Relaxed surfaces of Li5Ta6Se12 (P-31m)

Miller indices refer to the conventional cell with roughly a = 6.0 Å, c = 13.6 Å. A slab's termination, or an adsorbate's site, needn't be the most stable one. Unless it was free, the lattice is the bulk crystal's, which may come from another functional.

A (0001) slab (5 Li, 12 Se and 6 Ta atoms), relaxed in r2SCAN:
23
Lattice="6.0547 0 0 -3.0274 5.2436 0 0 0 28.4799" pbc="T T F"
Li 3.027 1.748 7.875
Se 0.978 1.748 9.197
Se -2.002 3.523 9.197
Se 1.025 5.216 9.197
Ta 0 0 10.851
Ta 3.027 1.748 10.853
Ta 0 3.496 10.851
Se 4.037 0 12.508
Se 1.009 1.748 12.508
Se -2.018 3.496 12.508
Li 0 0 14.24
Li 3.027 1.748 14.236
Li 0 3.496 14.244
Se 2.018 0 15.972
Se -1.009 1.747 15.972
Se 2.019 3.496 15.972
Ta 0 0 17.629
Ta 3.027 1.748 17.629
Ta 0 3.496 17.627
Se 2.002 0.027 19.283
Se 5.03 1.72 19.283
Se 2.05 3.496 19.283
Li 0 3.496 20.605

A (11-23) slab (25 Li, 60 Se and 30 Ta atoms), relaxed in r2SCAN with the first 43 atoms held:
115
Lattice="10.4871 0 0 -5.2436 16.337 0 0 0 27.4823" pbc="T T F"
Se 1.749 4.249 11.936
Se 5.244 4.249 11.937
Se 8.739 4.249 11.936
Ta 0 6.189 11.853
Ta 3.496 6.19 11.852
Ta 6.991 6.19 11.852
Se -3.509 12.702 12.344
Se 3.509 12.702 12.344
Se 0 12.715 12.363
Li -1.748 10.693 12.483
Li 1.748 10.693 12.483
Se 0 8.671 12.603
Se 3.509 8.684 12.622
Se 6.978 8.684 12.622
Se 0 0.8 13.028
Se 3.495 0.8 13.029
Se 6.992 0.8 13.029
Ta -3.496 15.196 13.113
Ta 0 15.197 13.112
Ta 3.496 15.196 13.113
Li 0 3.366 13.741
Li 3.496 3.366 13.741
Li 6.991 3.366 13.741
Ta -1.748 7.873 14.369
Ta 1.748 7.873 14.369
Ta 5.244 7.872 14.37
Se 0 5.932 14.454
Se 3.495 5.932 14.453
Se 6.992 5.932 14.453
Se -1.735 14.385 14.86
Se 1.735 14.385 14.86
Se 5.244 14.398 14.879
Li -3.496 12.376 14.999
Li 3.496 12.376 14.999
Se -1.735 10.367 15.138
Se 1.735 10.367 15.138
Se 5.244 10.354 15.119
Se 1.749 2.483 15.546
Se 5.244 2.483 15.545
Se 8.739 2.483 15.546
Ta 0 0.543 15.629
Ta 3.496 0.542 15.63
Ta 6.991 0.542 15.63
Se 1.685 14.186 6.737
Se -1.755 14.405 6.865
Li 1.707 6.962 7.531
Se -0.003 5.237 7.569
Se 3.494 5.266 7.557
Se 6.979 5.27 7.606
Se 5.111 14.395 7.779
Li 3.475 0.072 8.423
Ta 3.093 12.989 8.404
Li 1.768 16.256 8.408
Ta -0.004 13.291 8.54
Ta -3.179 13.249 8.56
Li -0.046 0.267 8.782
Se 5.255 11.451 9.128
Se 3.498 2.518 9.317
Se 6.985 2.492 9.335
Ta 1.768 4.523 9.32
Ta 5.242 4.522 9.304
Ta 8.703 4.546 9.301
Se -1.673 11.4 9.339
Se -0.01 2.579 9.376
Se 1.6 11.274 9.406
Li 7.034 8.97 9.972
Se -1.736 7.004 10.102
Se 1.746 7.022 10.104
Se 5.244 7.01 10.08
Li 3.653 9.134 10.079
Se -0.001 15.501 10.251
Se -3.485 15.541 10.402
Se 3.452 15.613 10.529
Ta 5.17 13.686 10.572
Ta 1.763 13.634 10.725
Ta -1.738 13.645 10.794
Li 1.773 1.793 11.134
Li 5.252 1.768 11.103
Li 8.698 1.811 11.153
Li 1.79 4.92 16.329
Li 8.714 4.939 16.348
Li 5.236 4.964 16.379
Ta 6.982 9.424 16.688
Ta 3.481 9.435 16.757
Ta 0.074 9.383 16.911
Se 1.792 7.456 16.953
Se -1.759 7.528 17.081
Se 5.245 7.567 17.232
Li 1.591 13.935 17.404
Se 3.497 16.047 17.378
Se -3.508 16.065 17.38
Se 0 16.059 17.403
Li -1.79 14.099 17.51
Se 0.01 4.153 18.106
Se 3.502 4.24 18.147
Se -3.571 11.669 18.143
Se 3.643 11.795 18.076
Ta 1.784 2.186 18.181
Ta 5.245 2.21 18.178
Ta 8.719 2.209 18.162
Se 6.989 4.214 18.166
Se -0.011 11.618 18.355
Li 0.046 6.465 18.7
Ta -2.064 9.82 18.922
Ta 5.248 9.778 18.943
Li 7.013 6.66 19.059
Li 3.475 6.813 19.074
Ta 2.15 10.079 19.079
Se 0.133 8.674 19.704
Se 0.003 1.495 19.914
Se 3.508 1.462 19.877
Se 6.993 1.466 19.926
Li 3.537 16.107 19.951
Se 6.999 8.664 20.617
Se 3.559 8.883 20.745

A (11-21) slab (20 Li, 48 Se and 24 Ta atoms), relaxed in r2SCAN with the first 38 atoms held:
92
Lattice="10.4871 0 0 5.2436 13.9133 0 0 0 26.7193" pbc="T T F"
Se 5.244 13.852 11.276
Se 8.739 13.852 11.275
Se 12.236 13.852 11.275
Se 5.244 6.793 11.785
Se 8.752 6.798 11.763
Se 12.222 6.798 11.763
Li 6.991 11.937 11.882
Li 10.487 11.937 11.882
Li 13.983 11.937 11.882
Se 3.509 3.163 12.002
Se 6.978 3.163 12.002
Se 10.487 3.168 11.98
Se 5.244 10.022 12.489
Se 8.739 10.022 12.49
Se 12.236 10.022 12.49
Ta 1.748 1.34 12.622
Ta 5.244 1.338 12.621
Ta 8.739 1.34 12.622
Li 8.739 4.651 13.36
Li 12.235 4.651 13.36
Ta 5.244 7.964 14.098
Ta 8.739 7.962 14.098
Ta 12.235 7.962 14.098
Se 6.992 13.193 14.23
Se 10.487 13.193 14.231
Se 13.982 13.193 14.23
Se 3.509 6.139 14.717
Se 6.978 6.139 14.717
Se 10.487 6.134 14.74
Li 5.244 11.278 14.837
Li 8.739 11.278 14.837
Li 12.235 11.278 14.837
Se 5.244 2.51 14.934
Se 1.735 2.505 14.957
Se 8.752 2.505 14.957
Se 6.992 9.363 15.444
Se 10.487 9.364 15.443
Se 13.982 9.363 15.444
Se 10.487 8.149 6.783
Se 1.741 0.674 8.219
Se 5.244 0.653 8.242
Se 8.747 0.673 8.22
Ta 9.09 9.019 8.645
Ta 11.886 9.019 8.643
Se 3.274 7.234 8.7
Se 7.214 7.235 8.7
Li 5.245 12.861 8.84
Li 8.698 12.886 8.831
Li 12.275 12.886 8.832
Ta 5.243 8.873 8.924
Se 1.743 3.799 8.962
Se 5.244 3.784 8.951
Se 8.744 3.798 8.96
Se 7.067 10.667 9.24
Se 13.907 10.668 9.241
Se 10.488 10.91 9.559
Ta 3.49 2 9.67
Ta 6.998 2 9.67
Ta 10.487 1.995 9.662
Li 10.487 5.269 10.131
Li 3.526 5.146 10.267
Li 6.963 5.145 10.266
Ta 3.476 8.609 11.114
Ta 7.012 8.609 11.114
Ta 10.487 8.666 11.125
Ta 10.487 0.637 15.594
Ta 3.476 0.693 15.606
Ta 7.011 0.693 15.605
Li 3.524 4.157 16.453
Li 6.961 4.157 16.452
Li 10.487 4.033 16.588
Ta 3.489 7.303 17.049
Ta 6.997 7.302 17.049
Ta 10.487 7.307 17.057
Se 5.243 12.306 17.16
Se 8.663 12.549 17.48
Se 12.31 12.548 17.479
Ta 5.244 0.429 17.796
Se 5.243 5.518 17.768
Se 8.744 5.503 17.757
Se 12.23 5.504 17.759
Li 7.033 10.33 17.888
Li 13.943 10.33 17.887
Li 10.486 10.355 17.879
Se 3.273 2.067 18.019
Se 7.213 2.068 18.019
Ta 1.397 0.283 18.075
Ta 9.088 0.284 18.076
Se 5.243 8.649 18.478
Se 8.746 8.628 18.5
Se 12.227 8.629 18.499
Se 10.487 1.153 19.937

A (10-11) slab (15 Li, 36 Se and 18 Ta atoms), relaxed in r2SCAN:
69
Lattice="6.0547 0 0 3.0274 14.5571 0 0 0 29.9527" pbc="T T F"
Se 5.13 1.025 7.117
Li 3.124 13.543 8.11
Se 3.748 7.91 8.267
Ta 3.638 2.463 8.376
Se 5.126 4.4 8.52
Se 4.574 11.597 8.481
Se 2.028 0.507 8.886
Li 3.065 5.734 9.41
Ta 5.232 9.438 9.422
Ta 6.014 1.965 9.607
Se 6.906 7.364 9.888
Li 6.132 12.797 9.968
Se 2.013 3.511 10.187
Se 8.164 14.272 10.593
Ta 3.041 8.618 10.718
Li 6.068 5.159 10.914
Li 3.402 11.716 10.875
Se 7.113 10.405 11.034
Ta 3.108 1.296 11.187
Se 3.979 6.521 11.762
Se 5.092 2.808 11.874
Ta 5.974 8.177 12.212
Se 5.092 13.648 12.191
Ta 6.099 0.624 12.837
Se 4.019 9.787 12.799
Se 7.036 6.054 13.283
Li 6.14 11.418 13.279
Se 2.074 2.176 13.409
Ta 2.98 7.611 13.883
Se 8.128 13.008 13.851
Li 6.082 3.83 14.232
Se 7.011 9.172 14.417
Ta 6.1 14.554 14.454
Se 3.993 5.456 14.906
Se 5.089 1.546 15.047
Li 3.027 10.78 14.976
Ta 6.009 7.005 15.499
Se 5.098 12.387 15.536
Li 3 3.172 15.721
Se 3.982 8.551 16.102
Ta 3.075 13.949 16.07
Se 7.008 4.826 16.544
Se 2.046 0.948 16.67
Li 5.969 10.141 16.673
Ta 2.983 6.378 17.116
Se 8.091 11.772 17.154
Ta 6.136 13.382 17.741
Se 7.018 7.912 17.762
Se 3.99 4.194 18.079
Se 5.103 0.481 18.191
Ta 5.974 5.706 18.765
Se 4.997 11.154 18.919
Li 3.014 1.843 19.039
Li 2.653 9.843 19.077
Ta 3.013 12.941 19.235
Se 3.945 7.287 19.36
Se 1.014 3.491 19.766
Li 5.977 8.762 19.985
Se 5.203 14.195 20.065
Ta 3.068 5.037 20.346
Li 6.017 1.268 20.542
Ta 6.877 12.121 20.531
Se 7.054 6.495 21.067
Se 3.956 2.602 21.433
Se 7.535 9.963 21.472
Ta 5.444 4.539 21.577
Se 8.361 13.649 21.686
Li 2.931 8.016 21.842
Se 3.952 5.977 22.836

A (10-11) slab (25 Li, 60 Se and 30 Ta atoms), relaxed in r2SCAN:
115
Lattice="6.0547 0 0 3.0274 14.5571 0 0 0 39.7359" pbc="T T F"
Se 5.107 0.984 7.164
Li 3.102 13.518 8.149
Se 3.766 7.897 8.213
Ta 3.621 2.438 8.412
Se 5.118 4.371 8.523
Se 4.584 11.599 8.467
Se 2.004 0.491 8.93
Li 3.048 5.722 9.361
Ta 5.243 9.426 9.374
Ta 5.993 1.952 9.647
Se 6.919 7.351 9.824
Li 6.12 12.788 9.993
Se 2 3.502 10.213
Se 8.147 14.264 10.65
Ta 3.054 8.599 10.665
Li 6.074 5.147 10.885
Li 3.403 11.683 10.855
Se 7.124 10.389 10.992
Ta 3.09 1.289 11.228
Se 3.993 6.497 11.696
Se 5.075 2.8 11.916
Ta 5.985 8.154 12.149
Se 5.068 13.646 12.231
Se 4.032 9.764 12.75
Ta 6.074 0.617 12.899
Se 7.057 6.025 13.212
Li 6.142 11.403 13.258
Se 2.057 2.167 13.454
Ta 3.005 7.578 13.814
Se 8.103 13.003 13.905
Li 6.086 3.809 14.241
Se 7.033 9.135 14.347
Ta 6.077 14.545 14.501
Se 4.01 5.419 14.859
Li 3.01 10.764 14.958
Se 5.066 1.527 15.129
Ta 6.035 6.963 15.424
Se 5.064 12.373 15.537
Li 3.034 3.171 15.82
Se 4.018 8.514 16.024
Ta 3.049 13.927 16.136
Se 7.042 4.796 16.485
Li 6.053 10.137 16.587
Se 2.021 0.911 16.725
Ta 3.006 6.339 17.073
Se 8.085 11.76 17.188
Se 7.047 7.896 17.641
Ta 6.066 13.31 17.769
Se 4.041 4.179 18.107
Li 3.027 9.516 18.236
Se 5.067 0.292 18.352
Ta 6.045 5.72 18.691
Se 5.058 11.138 18.82
Li 3.029 1.921 19.057
Se 4.027 7.268 19.284
Ta 3.042 12.686 19.414
Se 0.989 3.562 19.728
Li 6.055 8.891 19.868
Se 5.066 14.219 20.007
Ta 3.013 5.096 20.322
Se 8.082 10.513 20.452
Li 6.053 1.303 20.679
Se 7.052 6.644 20.916
Ta 6.064 12.062 21.045
Se 4.015 2.932 21.384
Li 3.028 8.266 21.499
Se 8.069 13.603 21.629
Ta 6.044 4.471 21.967
Se 5.062 9.885 22.095
Se 4.024 6.021 22.548
Ta 3.048 11.443 22.663
Se 1.007 2.313 23.01
Li 6.056 7.645 23.149
Se 5.067 12.986 23.251
Ta 3.006 3.855 23.6
Se 2.037 9.267 23.712
Li 6.048 0.053 23.916
Se 7.046 5.409 24.199
Ta 6.074 10.819 24.312
Se 4.016 1.698 24.607
Li 3.045 7.018 24.778
Se 8.1 12.362 24.877
Ta 6.032 3.236 25.235
Se 5.076 8.646 25.389
Li 6.024 13.973 25.495
Se 4.006 4.778 25.831
Ta 3.049 10.204 25.922
Se 0.971 1.058 26.282
Li 5.967 6.378 26.478
Se 5.053 11.756 26.524
Ta 3.008 2.607 26.836
Se 2.022 8.017 26.986
Se 0.987 4.135 27.505
Ta 6.124 9.628 27.587
Se 4.008 0.425 27.82
Se 8.116 11.285 28.04
Ta 5.992 1.935 28.508
Se 4.985 7.392 28.744
Li 2.651 6.098 28.881
Li 6.035 12.634 28.851
Se 3.962 3.518 29.086
Ta 3.001 9.183 29.071
Se 4.054 14.28 29.523
Li 5.99 4.993 29.743
Se 5.19 10.43 29.912
Ta 3.089 1.273 30.089
Ta 6.867 8.355 30.362
Li 3.006 12.06 30.375
Se 1.023 2.733 30.806
Se 6.991 13.411 31.213
Ta 5.461 0.786 31.324
Se 1.471 6.182 31.268
Se 2.289 9.885 31.523
Li 2.952 4.264 31.586
Se 3.975 2.24 32.572

A (20-21) slab (20 Li, 48 Se and 24 Ta atoms), relaxed in r2SCAN:
92
Lattice="6.0547 0 0 3.0274 27.6613 0 0 0 26.2766" pbc="T T F"
Se 6.896 7.854 7.328
Se 4.269 14.59 7.438
Se 6.84 11.43 7.806
Se 4.859 25.467 7.854
Ta 2.354 9.553 8.192
Li 2.678 12.985 8.32
Se 3.843 21.753 8.269
Li 6.007 6.12 8.892
Se 3.963 7.741 9.109
Se 5.185 17.97 9.139
Ta 5.342 23.461 9.134
Li 5.698 13.442 9.172
Ta 3.737 15.997 9.334
Li 6.378 26.649 9.315
Se 5.258 0.602 9.375
Ta 5.984 9.378 9.46
Se 3.96 11.059 9.662
Li 3.157 19.683 9.68
Li 3.362 25.886 9.83
Se 6.99 21.445 9.923
Se 5.207 4.097 10.156
Se 1.86 14.419 10.321
Ta 3.694 2.185 10.449
Ta 3.137 22.806 10.572
Se 7.205 24.597 10.649
Se 2.08 17.607 10.808
Se 0.879 7.45 10.948
Ta 5.939 16.125 10.912
Ta 2.88 9.088 11.117
Li 6.162 19.358 11.22
Se 2.074 0.286 11.274
Se 6.895 10.692 11.516
Ta 6.108 1.929 11.682
Li 2.885 12.453 11.724
Se 2.075 3.597 11.926
Se 4.063 20.885 11.937
Se 4.99 14.069 12.138
Ta 6.06 22.593 12.111
Li 5.98 5.367 12.297
Ta 3.024 15.75 12.41
Se 3.88 7.125 12.519
Se 4.091 24.26 12.469
Li 6.188 25.915 12.669
Se 4.986 17.415 12.867
Ta 5.892 8.749 12.955
Se 8.243 27.613 13.111
Se 3.866 10.4 13.166
Ta 3.19 1.603 13.321
Se 7.123 20.599 13.41
Li 5.921 12.098 13.607
Se 5.202 3.227 13.758
Se 1.963 13.754 13.808
Ta 3.031 22.263 13.866
Li 3.102 4.984 13.979
Se 7.12 23.944 14.139
Ta 6.049 15.42 14.165
Se 1.992 17.128 14.339
Se 0.953 6.755 14.351
Ta 2.974 8.423 14.595
Li 3.17 25.56 14.553
Se 5.215 27.321 14.761
Se 7.008 10.066 15.003
Li 5.948 18.655 15.057
Ta 0.147 1.264 15.159
Se 2.148 2.902 15.328
Ta 6.171 21.889 15.364
Se 3.975 20.406 15.469
Se 4.905 13.416 15.627
Ta 2.918 15.207 15.705
Ta 5.388 8.166 15.828
Se 4.195 23.594 15.955
Se 3.875 6.254 16.121
Li 2.693 12.127 16.446
Se 5.12 16.568 16.354
Li 2.897 18.33 16.597
Se 8.15 26.954 16.614
Ta 3.098 0.974 16.817
Se 3.824 9.75 16.902
Ta 8.373 22.016 16.942
Li 5.731 11.365 16.962
Ta 6.767 14.552 17.142
Se 6.925 20.043 17.137
Li 6.412 24.571 17.105
Se 5.119 2.611 17.168
Li 3.075 4.231 17.384
Se 2.212 16.26 18.007
Li 3.377 25.028 17.956
Ta 0.673 0.799 18.085
Se 7.251 12.546 18.423
Se 5.269 26.583 18.471
Se 7.84 23.423 18.839
Se 2.186 2.498 18.948

A (11-21) slab (20 Li, 48 Se and 24 Ta atoms), relaxed in r2SCAN with the first 37 atoms held:
92
Lattice="10.4871 0 0 -5.2436 13.9133 0 0 0 25.9805" pbc="T T F"
Ta -3.496 11.256 11.144
Ta 0 11.258 11.144
Ta 3.496 11.256 11.144
Se -1.735 6.021 11.285
Se 1.735 6.021 11.285
Se 5.244 6.016 11.263
Se -1.749 13.096 11.768
Se 1.749 13.096 11.768
Se 5.244 13.096 11.767
Li 3.496 7.945 11.882
Li 6.991 7.945 11.882
Se 1.749 2.793 11.996
Se 5.244 2.793 11.998
Se 8.739 2.793 11.996
Se -1.735 9.868 12.48
Se 1.735 9.868 12.48
Se 5.244 9.873 12.502
Ta 0 4.632 12.621
Ta 3.496 4.634 12.62
Ta 6.991 4.634 12.62
Li 0 1.317 13.36
Li 3.496 1.317 13.36
Li 6.991 1.317 13.36
Ta -1.748 11.915 14.099
Ta 1.748 11.915 14.099
Ta 5.244 11.916 14.099
Se 0 6.675 14.217
Se 3.509 6.68 14.24
Se 6.978 6.68 14.24
Se -3.495 13.755 14.723
Se 0 13.755 14.722
Se 3.495 13.755 14.723
Li -1.748 8.603 14.837
Li 1.748 8.603 14.837
Se 0 3.452 14.952
Se 3.495 3.452 14.951
Se 6.992 3.452 14.951
Se -3.513 12.325 7.047
Se 3.513 12.325 7.047
Li 0 0.235 7.352
Li 3.414 0.18 7.591
Li 7.073 0.18 7.591
Se 0 5.283 8.23
Se 3.484 5.312 8.295
Se 7.003 5.312 8.295
Ta 5.244 11.066 8.678
Se 0 12.651 8.722
Ta -2.165 11.092 8.764
Ta 2.165 11.092 8.764
Li -1.694 7.066 8.913
Li 1.694 7.066 8.913
Se 0 2.105 8.953
Se 3.479 2.138 8.984
Se 7.009 2.138 8.984
Se 0 9.465 9.167
Se 3.59 9.156 9.349
Se 6.897 9.156 9.349
Ta 1.754 3.996 9.669
Ta 5.244 4.013 9.674
Ta 8.733 3.996 9.669
Li 5.244 0.816 10.347
Li 1.729 0.763 10.375
Li 8.758 0.763 10.375
Se -3.511 10.542 15.432
Se 3.511 10.542 15.432
Ta -1.744 5.299 15.524
Ta 1.744 5.299 15.524
Se 0 10.529 15.46
Ta 5.244 5.265 15.558
Li 5.244 1.761 16.488
Ta 0 12.542 17.08
Ta -3.473 12.577 17.082
Ta 3.473 12.577 17.082
Li 1.761 2.269 17.284
Li 8.726 2.269 17.284
Se -1.672 7.317 17.378
Se 1.672 7.317 17.378
Se 5.244 7.036 17.595
Se 0 0.449 17.82
Se 3.505 0.445 17.808
Se 6.982 0.445 17.808
Li 3.571 9.41 17.808
Li 6.916 9.41 17.808
Se 5.244 3.853 17.899
Ta 3.111 5.36 17.941
Ta 7.376 5.36 17.941
Ta 0 5.396 17.959
Se -1.768 11.188 18.409
Se 1.768 11.188 18.409
Se 5.244 11.23 18.468
Se 1.705 4.017 19.422
Se 8.782 4.017 19.422

A (11-23) slab (25 Li, 60 Se and 30 Ta atoms), relaxed in r2SCAN with the first 43 atoms held:
115
Lattice="10.4871 0 0 -5.2436 16.337 0 0 0 27.3623" pbc="T T F"
Se 0 2.566 11.937
Se 3.495 2.566 11.936
Se 6.992 2.566 11.936
Ta 1.748 4.507 11.852
Ta 5.244 4.506 11.853
Ta 8.739 4.507 11.852
Se -1.735 11.019 12.344
Se 1.735 11.019 12.344
Se 5.244 11.032 12.363
Li 3.496 9.01 12.483
Li 6.991 9.01 12.483
Se -1.735 7.001 12.622
Se 1.735 7.001 12.622
Se 5.244 6.988 12.603
Se -3.495 15.454 13.029
Se 0 15.454 13.028
Se 3.495 15.454 13.029
Ta -1.748 13.513 13.113
Ta 1.748 13.513 13.113
Ta 5.244 13.514 13.112
Li 1.748 1.683 13.741
Li 5.244 1.683 13.741
Li 8.739 1.683 13.741
Ta 0 6.189 14.37
Ta 3.496 6.19 14.369
Ta 6.991 6.19 14.369
Se 1.749 4.249 14.453
Se 5.244 4.249 14.454
Se 8.739 4.249 14.453
Se -3.509 12.702 14.86
Se 0 12.715 14.879
Se 3.509 12.702 14.86
Li -1.748 10.693 14.999
Li 1.748 10.693 14.999
Se 0 8.671 15.119
Se 3.509 8.684 15.138
Se 6.978 8.684 15.138
Se 0 0.8 15.545
Se 3.495 0.8 15.546
Se 6.992 0.8 15.546
Ta -3.496 15.196 15.63
Ta 0 15.197 15.629
Ta 3.496 15.196 15.63
Se -3.52 12.653 6.813
Se 3.52 12.653 6.813
Se 5.244 3.606 7.535
Se 1.732 3.581 7.563
Se 8.755 3.581 7.563
Li 3.443 5.277 7.576
Li 7.044 5.277 7.576
Se 0 12.725 7.787
Li -3.477 14.667 8.438
Li 3.477 14.667 8.438
Ta -2.11 11.451 8.484
Ta 2.11 11.451 8.484
Ta 5.244 11.623 8.535
Li 0 14.923 8.82
Se 0 9.768 9.124
Se 1.742 0.843 9.327
Se 8.745 0.843 9.327
Se 5.244 0.932 9.33
Ta 0 2.849 9.337
Ta 3.461 2.862 9.342
Ta 7.026 2.862 9.342
Se 3.608 9.655 9.352
Se 6.879 9.655 9.352
Se 0 5.34 10.08
Se 3.498 5.362 10.113
Se 6.989 5.362 10.113
Li -1.655 7.407 10.085
Li 1.655 7.407 10.085
Se 5.244 13.819 10.25
Se -1.776 13.906 10.478
Se 1.776 13.906 10.478
Ta 0 12.007 10.576
Ta -3.492 11.956 10.759
Ta 3.492 11.956 10.759
Li 0 0.084 11.107
Li 3.463 0.128 11.136
Li 7.024 0.128 11.136
Li 0 3.297 16.349
Li 3.497 3.25 16.336
Li 6.99 3.25 16.336
Ta -1.76 7.76 16.732
Ta 1.76 7.76 16.732
Ta 5.244 7.714 16.911
Se 3.473 5.808 16.996
Se 7.014 5.808 16.996
Se 0 5.904 17.241
Se -1.739 14.389 17.373
Se 1.739 14.389 17.373
Se 5.244 14.394 17.422
Li -3.511 12.391 17.512
Li 3.511 12.391 17.512
Se 5.244 2.462 18.142
Se 1.741 2.588 18.126
Se 8.746 2.588 18.126
Se -1.632 10.07 18.103
Se 1.632 10.07 18.103
Ta 3.411 0.502 18.238
Ta 7.076 0.502 18.238
Ta 0 0.562 18.161
Se 5.244 9.958 18.35
Li 5.244 4.787 18.684
Ta 0 8.116 18.953
Ta 3.132 8.303 19.016
Ta 7.355 8.303 19.016
Li 1.768 5.068 19.07
Li 8.719 5.068 19.07
Se 5.244 7.005 19.686
Se 0 16.101 19.826
Se -3.523 16.165 19.916
Se 3.523 16.165 19.916
Se -1.724 7.098 20.681
Se 1.724 7.098 20.681

A (2-1-13) slab (25 Li, 60 Se and 30 Ta atoms), relaxed in r2SCAN with the first 55 atoms held:
115
Lattice="10.4871 0 0 5.2436 16.337 0 0 0 28.9073" pbc="T T F"
Se 5.244 9.284 11.81
Se 8.739 9.283 11.811
Se 12.236 9.283 11.811
Li 6.991 11.288 11.937
Li 10.487 11.288 11.937
Li 13.983 11.288 11.937
Se 5.244 13.292 12.065
Se 8.739 13.293 12.064
Se 12.236 13.293 12.064
Se 10.487 4.844 12.502
Se 3.509 4.857 12.483
Se 6.978 4.857 12.483
Ta 5.244 6.783 12.566
Ta 8.739 6.781 12.565
Ta 12.235 6.781 12.565
Li 3.496 2.278 13.195
Li 6.991 2.278 13.195
Ta 6.991 14.112 13.826
Ta 10.487 14.111 13.825
Ta 13.983 14.112 13.826
Se 5.244 16.049 13.889
Se 8.752 16.036 13.908
Se 12.222 16.036 13.908
Se 3.495 7.6 14.327
Se 6.992 7.6 14.327
Se 10.487 7.601 14.326
Li 5.244 9.605 14.454
Li 8.739 9.605 14.454
Li 12.235 9.605 14.454
Se 6.992 11.61 14.58
Se 10.487 11.609 14.581
Se 13.982 11.61 14.58
Se 1.735 3.174 14.999
Se 5.244 3.161 15.018
Se 8.752 3.174 14.999
Ta 3.496 5.098 15.081
Ta 6.991 5.098 15.081
Ta 10.487 5.1 15.082
Li 1.748 0.595 15.712
Li 8.739 0.595 15.712
Ta 5.244 12.428 16.341
Ta 8.739 12.429 16.342
Ta 12.235 12.429 16.342
Se 6.978 14.353 16.424
Se 10.487 14.366 16.405
Se 13.996 14.353 16.424
Se 5.244 5.918 16.843
Se 8.739 5.917 16.844
Se 12.236 5.917 16.844
Li 3.496 7.922 16.97
Li 6.991 7.922 16.97
Li 10.487 7.922 16.97
Se 5.244 9.926 17.097
Se 8.739 9.927 17.097
Se 12.236 9.927 17.097
Se 10.487 7.826 7.322
Se 3.362 8.253 7.286
Se 7.125 8.253 7.286
Se 10.487 11.871 7.466
Ta 9.138 9.8 8.045
Ta 11.836 9.8 8.045
Li 3.408 5.993 8.204
Li 7.08 5.993 8.204
Ta 5.244 9.411 8.624
Se 7.167 11.051 9.288
Se 13.807 11.051 9.288
Li 8.79 13.257 9.251
Li 12.184 13.257 9.251
Li 5.244 13.22 9.483
Se 6.988 15.08 9.5
Se 10.487 15.123 9.513
Se 13.986 15.08 9.5
Se 5.244 6.625 9.872
Se 8.792 6.285 9.97
Se 12.182 6.285 9.97
Ta 10.487 8.28 10.049
Ta 3.219 8.368 10.062
Ta 7.268 8.368 10.062
Li 1.758 3.837 10.994
Li 8.729 3.837 10.994
Ta 5.244 15.802 11.318
Ta 8.745 15.818 11.322
Ta 12.229 15.818 11.322
Se 1.76 1.399 11.353
Se 5.244 1.431 11.359
Se 8.727 1.399 11.353
Se 10.487 1.436 17.535
Se 3.486 1.454 17.543
Se 7.001 1.454 17.543
Ta 1.747 3.376 17.583
Ta 5.244 3.391 17.586
Ta 8.74 3.376 17.583
Li 8.664 15.305 18.066
Li 12.31 15.305 18.066
Ta 3.508 10.796 18.857
Ta 6.979 10.796 18.857
Ta 10.487 10.887 18.853
Se 5.244 12.738 18.919
Se 8.699 12.784 18.939
Se 12.275 12.784 18.939
Se 3.497 4.109 19.407
Se 6.99 4.109 19.407
Se 10.487 4.058 19.391
Li 5.244 5.938 19.41
Li 8.806 5.913 19.643
Li 12.168 5.913 19.643
Se 3.39 8.119 19.635
Se 7.098 8.119 19.635
Ta 9.099 9.389 20.827
Ta 11.876 9.389 20.827
Ta 5.244 9.557 20.799
Se 10.487 7.344 21.4
Se 7.121 11.004 21.597
Se 13.853 11.004 21.597
Se 10.487 11.336 21.557

A (10-10) slab (10 Li, 24 Se and 12 Ta atoms), relaxed in r2SCAN:
46
Lattice="6.0547 0 0 0 13.5799 0 0 0 23.6406" pbc="T T F"
Se 1.964 1.573 7.116
Se 4.091 12.007 7.116
Se 1.998 5.227 7.203
Se 4.057 8.353 7.203
Li 0 0 7.526
Li 0 6.79 7.631
Ta 0.554 3.424 7.896
Ta 5.501 10.155 7.896
Li 3.027 0 8.879
Se 4.949 1.751 9.143
Se 1.105 11.828 9.143
Ta 2.879 3.417 9.234
Se 4.937 5.046 9.163
Se 1.117 8.534 9.163
Ta 3.175 10.163 9.234
Li 0 0 10.863
Ta 0.009 3.394 10.927
Li 0 6.79 10.864
Ta 6.046 10.186 10.927
Se 2.024 1.701 10.972
Se 2.027 5.079 10.982
Se 4.028 8.501 10.982
Se 4.031 11.879 10.972
Se 5.051 1.701 12.668
Ta 3.036 3.394 12.713
Se 5.054 5.079 12.659
Se 1.001 8.501 12.659
Ta 3.019 10.186 12.713
Se 1.003 11.879 12.668
Li 3.027 0 12.778
Li 3.027 6.79 12.776
Ta 5.907 3.417 14.407
Ta 0.148 10.163 14.407
Se 1.922 1.751 14.497
Se 1.91 5.046 14.478
Se 4.145 8.534 14.478
Se 4.133 11.828 14.497
Li 0 0 14.761
Ta 3.581 3.424 15.745
Ta 2.473 10.155 15.745
Li 3.027 6.79 16.01
Li 3.027 0 16.114
Se 5.025 5.227 16.437
Se 1.029 8.353 16.437
Se 4.992 1.573 16.524
Se 1.063 12.007 16.524
